Relaxed surfaces of Ba3O4 (I4/mmm)

Miller indices refer to the conventional cell with roughly a = 3.9 Å, c = 18.5 Å. A slab's termination, or an adsorbate's site, needn't be the most stable one. Unless it was free, the lattice is the bulk crystal's, which may come from another functional.

A (001) slab (6 Ba and 8 O atoms), relaxed in r2SCAN with the first 5 atoms held:
14
Lattice="3.851 0 0 0 3.851 0 0 0 31.8843" pbc="T T F"
Ba 1.925 1.925 14.638
O 0 0 14.686
O 1.925 1.925 17.198
Ba 0 0 17.931
O 1.925 1.925 18.665
O 0 0 7.916
Ba 1.925 1.925 8.769
O 0 0 9.396
O 1.925 1.925 11.838
Ba 0 0 11.919
Ba 1.925 1.925 21.305
O 0 0 21.418
O 1.925 1.925 23.883
Ba 0 0 24.047

A (001) slab (6 Ba and 8 O atoms), relaxed in r2SCAN with the first 4 atoms held:
14
Lattice="3.851 0 0 0 3.851 0 0 0 31.685" pbc="T T F"
O 0 0 14.438
Ba 1.925 1.925 14.487
Ba 0 0 17.198
O 1.925 1.925 17.247
Ba 1.925 1.925 7.996
O 0 0 8.254
O 1.925 1.925 10.45
Ba 0 0 11.163
O 1.925 1.925 11.911
O 0 0 19.774
Ba 1.925 1.925 20.522
O 0 0 21.235
O 1.925 1.925 23.431
Ba 0 0 23.689

A (110) slab (12 Ba and 16 O atoms), relaxed in r2SCAN with the first 14 atoms held:
28
Lattice="5.4461 0 0 -2.7231 9.2978 0 0 0 23.9692" pbc="T T F"
Ba 0 0 10.623
O 2.723 0.733 10.623
O 0 3.245 10.623
Ba 2.723 3.294 10.623
Ba 0 6.004 10.623
O 2.723 6.053 10.623
O 0 8.564 10.623
Ba 2.723 0 13.346
O 0 0.733 13.346
O 2.723 3.245 13.346
Ba 0 3.294 13.346
Ba 2.723 6.004 13.346
O 0 6.053 13.346
O 2.723 8.564 13.346
Ba 0 3.317 7.942
Ba 2.723 5.981 7.942
Ba 2.723 0 8.001
O 0 0.736 8.034
O 2.723 3.303 8.026
O 0 5.995 8.026
O 2.723 8.562 8.034
O 2.723 0.736 15.935
O 0 3.303 15.943
O 2.723 5.995 15.943
O 0 8.562 15.935
Ba 0 0 15.968
Ba 2.723 3.317 16.027
Ba 0 5.981 16.027

A (112) slab (12 Ba and 16 O atoms), relaxed in r2SCAN with the first 11 atoms held:
28
Lattice="5.4461 0 0 0 9.6883 0 0 0 25.5473" pbc="T T F"
Ba 0 7.392 10.719
O 2.723 8.096 10.926
O 0 0.818 11.631
Ba 2.723 0.865 11.645
Ba 0 3.466 12.407
O 2.723 3.513 12.421
O 0 5.923 13.127
Ba 2.723 6.627 13.333
O 0 7.331 13.539
O 2.723 0.052 14.245
Ba 0 0.099 14.258
O 0 7.459 8.132
Ba 2.723 8.594 8.265
O 0 8.9 8.47
O 2.723 1.37 9.048
Ba 0 1.634 9.078
Ba 2.723 4.208 9.852
O 0 4.027 9.995
O 2.723 6.701 10.452
Ba 2.723 2.754 15.155
O 0 2.475 15.41
O 2.723 5.241 15.572
Ba 0 6.224 16.004
O 2.723 6.633 16.015
O 0 8.734 16.734
Ba 2.723 8.993 16.796
O 2.723 1.658 17.503
Ba 0 1.671 17.701

A (118) slab (18 Ba and 24 O atoms), relaxed in r2SCAN with the first 18 atoms held:
42
Lattice="5.4461 0 0 2.7231 14.321 0 0 0 28.0334" pbc="T T F"
Ba 5.446 1.827 11.767
O 2.723 1.859 11.804
O 2.723 5.56 11.946
Ba 5.446 6.037 12.504
O 2.723 6.513 13.062
O 2.723 10.214 13.204
Ba 5.446 10.246 13.241
Ba 5.446 14.077 13.535
O 2.723 14.109 13.572
O 5.446 3.489 13.714
Ba 2.723 3.965 14.272
O 5.446 4.442 14.83
O 5.446 8.143 14.972
Ba 2.723 8.175 15.009
Ba 2.723 12.006 15.303
O 5.446 12.038 15.34
O 2.723 1.418 15.482
Ba 5.446 1.894 16.04
Ba 5.446 2.042 7.974
O 2.723 2.024 8.243
Ba 5.446 14.282 9.634
O 5.446 0.086 9.746
O 5.446 3.556 9.847
Ba 2.723 3.8 9.967
O 5.446 7.474 10.358
Ba 2.723 8.249 11.074
O 5.446 8.474 11.446
Ba 2.723 12.416 11.487
O 5.446 12.402 11.592
O 2.723 2.46 16.549
Ba 5.446 6.178 16.803
O 2.723 6.476 16.856
Ba 5.446 10.004 17.225
O 2.723 13.727 17.175
O 2.723 10.137 17.574
Ba 5.446 14.127 17.667
O 5.446 0.389 18.283
O 5.446 7.833 18.582
Ba 2.723 7.852 18.887
O 5.446 11.844 18.935
Ba 2.723 12.135 19.353
O 5.446 12.916 19.954
